Relaxed structures from a DFT study of the hcp Re(0001) / fcc Cu(111) junction

They can include metastable forms and reference structures, such as a clean host or a free molecule. Learned potentials proposed many of the starting structures, and made any amorphous part.

One of the parted halves (Re65), relaxed in r2SCAN with the first 26 atoms held:
65
Lattice="10.0293 0 0 -5.0146 8.6856 0 0 0 33" pbc="T T F"
Re 5.786 0.223 6.5
Re 3.086 0.891 6.5
Re 0.386 1.559 6.5
Re 7.715 2.227 6.5
Re 5.015 2.895 6.5
Re 2.314 3.563 6.5
Re -0.386 4.231 6.5
Re 6.943 4.9 6.5
Re 4.243 5.568 6.5
Re 1.543 6.236 6.5
Re -1.157 6.904 6.5
Re -3.857 7.572 6.5
Re 3.472 8.24 6.5
Re 0 0 8.718
Re 7.329 0.668 8.718
Re 4.629 1.336 8.718
Re 1.929 2.004 8.718
Re -0.771 2.672 8.718
Re 6.558 3.341 8.718
Re 3.857 4.009 8.718
Re 1.157 4.677 8.718
Re -1.543 5.345 8.718
Re 5.786 6.013 8.718
Re 3.086 6.681 8.718
Re 0.386 7.349 8.718
Re -2.314 8.017 8.718
Re 5.785 0.222 10.927
Re 3.084 0.89 10.927
Re 0.384 1.558 10.927
Re 7.713 2.226 10.927
Re 5.013 2.894 10.927
Re 2.313 3.562 10.927
Re -0.387 4.23 10.927
Re 6.942 4.898 10.927
Re 4.242 5.567 10.927
Re 1.542 6.235 10.927
Re -1.159 6.903 10.927
Re -3.859 7.571 10.927
Re 3.47 8.239 10.927
Re 0.002 0.001 13.204
Re 7.332 0.668 13.204
Re 4.631 1.336 13.204
Re 1.931 2.004 13.204
Re -0.769 2.672 13.204
Re 6.56 3.341 13.204
Re 3.86 4.009 13.204
Re 1.16 4.677 13.204
Re -1.541 5.345 13.204
Re 5.789 6.013 13.204
Re 3.088 6.681 13.204
Re 0.388 7.35 13.204
Re -2.312 8.017 13.204
Re 5.789 0.223 15.297
Re 3.089 0.891 15.297
Re 0.388 1.559 15.297
Re 7.717 2.227 15.297
Re 5.017 2.896 15.297
Re 2.317 3.564 15.298
Re -0.383 4.232 15.297
Re 6.946 4.9 15.297
Re 4.246 5.568 15.297
Re 1.545 6.236 15.298
Re -1.155 6.904 15.297
Re -3.855 7.572 15.297
Re 3.474 8.24 15.297

One of the parted halves (Cu80), relaxed in r2SCAN with the first 32 atoms held:
80
Lattice="10.0293 0 0 -5.0146 8.6856 0 0 0 33" pbc="T T F"
Cu 0.787 1.656 23.864
Cu 3.294 1.656 23.864
Cu 5.802 1.656 23.864
Cu 8.309 1.656 23.864
Cu -0.467 3.828 23.864
Cu 2.041 3.828 23.864
Cu 4.548 3.828 23.864
Cu 7.055 3.828 23.864
Cu -1.72 5.999 23.864
Cu 0.787 5.999 23.864
Cu 3.294 5.999 23.864
Cu 5.802 5.999 23.864
Cu -2.974 8.17 23.864
Cu -0.467 8.17 23.864
Cu 2.041 8.17 23.864
Cu 4.548 8.17 23.864
Cu -0.467 0.932 25.94
Cu 2.041 0.932 25.94
Cu 4.548 0.932 25.94
Cu 7.055 0.932 25.94
Cu -1.72 3.104 25.94
Cu 0.787 3.104 25.94
Cu 3.294 3.104 25.94
Cu 5.802 3.104 25.94
Cu -2.974 5.275 25.94
Cu -0.467 5.275 25.94
Cu 2.041 5.275 25.94
Cu 4.548 5.275 25.94
Cu -4.228 7.447 25.94
Cu -1.72 7.447 25.94
Cu 0.787 7.447 25.94
Cu 3.294 7.447 25.94
Cu 0.786 1.658 17.667
Cu 3.294 1.658 17.666
Cu 5.801 1.658 17.667
Cu 8.308 1.657 17.668
Cu -0.467 3.829 17.666
Cu 2.04 3.829 17.666
Cu 4.548 3.829 17.666
Cu 7.055 3.829 17.667
Cu -1.72 6.001 17.665
Cu 0.786 6 17.665
Cu 3.294 6.001 17.667
Cu 5.802 6 17.666
Cu -2.974 8.172 17.666
Cu -0.467 8.172 17.666
Cu 2.04 8.171 17.666
Cu 4.548 8.172 17.667
Cu -0.468 0.942 19.724
Cu 2.04 0.942 19.724
Cu 4.548 0.942 19.724
Cu 7.054 0.942 19.723
Cu -1.721 3.114 19.724
Cu 0.786 3.113 19.724
Cu 3.294 3.113 19.723
Cu 5.801 3.113 19.723
Cu -2.975 5.285 19.723
Cu -0.467 5.285 19.723
Cu 2.039 5.285 19.723
Cu 4.547 5.285 19.723
Cu -4.228 7.457 19.724
Cu -1.721 7.456 19.723
Cu 0.786 7.456 19.723
Cu 3.294 7.456 19.723
Cu 0.787 0.213 21.794
Cu 3.294 0.213 21.794
Cu 5.8 0.213 21.794
Cu 8.309 0.213 21.794
Cu -0.467 2.385 21.794
Cu 2.04 2.385 21.794
Cu 4.547 2.385 21.794
Cu 7.055 2.385 21.794
Cu -1.721 4.556 21.794
Cu 0.787 4.556 21.794
Cu 3.293 4.556 21.793
Cu 5.801 4.556 21.794
Cu -2.975 6.727 21.794
Cu -0.467 6.727 21.794
Cu 2.04 6.727 21.794
Cu 4.547 6.727 21.794
